Relaxed structures: Cmcm V2B3(010) on Cmcm VB(010)

1 cell of V2B3(010) on 1 of VB(010), with [001] along [001]; the film is strained by +0.4% and −0.4% in the plane and +0.1% along its normal. The learned potential PET-MAD placed the film on the substrate, for up to three pairs of terminations. DFT then relaxed up to 6 Å on each side of the interface, with the rest of the substrate held and the rest of the film rigid, and the same atoms of each slab alone.

The interface (18 B and 14 V atoms), relaxed in r2SCAN+rVV10:
32
Lattice="2.9552 0 0 0 3.0308 0 0 0 43.2" pbc="T T F"
V 2.216 0 7.414
B 0.739 1.512 7.981
B 2.216 1.516 8.987
V 0.739 0 9.668
V 2.216 1.516 11.306
B 0.739 0 11.973
B 2.216 0 12.979
V 0.739 1.515 13.656
V 2.218 3.03 15.293
B 0.74 1.514 15.96
B 2.218 1.514 16.969
V 0.741 3.029 17.64
V 2.219 1.514 19.281
B 0.741 3.029 19.942
B 2.219 3.029 20.875
V 0.741 1.514 21.743
B 2.219 3.029 22.597
B 0.741 3.029 23.46
V 2.219 1.514 24.317
B 0.742 3.029 25.182
B 2.219 3.029 26.124
V 0.742 1.514 26.786
V 2.219 3.029 28.433
B 0.742 1.514 29.095
B 2.219 1.514 30.037
V 0.742 3.029 30.901
B 2.219 1.514 31.762
B 0.742 1.513 32.622
V 2.219 3.03 33.446
B 0.742 1.513 34.354
B 2.222 1.508 35.325
V 0.743 3.028 35.832

The strained slab of Cmcm V2B3(010) alone (12 B and 8 V atoms), relaxed in r2SCAN+rVV10:
20
Lattice="2.9552 0 0 0 3.0308 0 0 0 30.24" pbc="T T F"
V 2.221 1.513 6.846
B 0.744 3.029 7.417
B 2.221 3.029 8.347
V 0.744 1.513 9.258
B 2.221 3.029 10.1
B 0.744 3.029 10.963
V 2.221 1.514 11.824
B 0.744 3.029 12.689
B 2.221 3.029 13.631
V 0.744 1.514 14.293
V 2.221 3.029 15.94
B 0.744 1.514 16.602
B 2.221 1.514 17.544
V 0.744 3.029 18.408
B 2.221 1.514 19.269
B 0.744 1.513 20.128
V 2.221 3.03 20.953
B 0.745 1.513 21.86
B 2.224 1.508 22.832
V 0.745 3.027 23.339
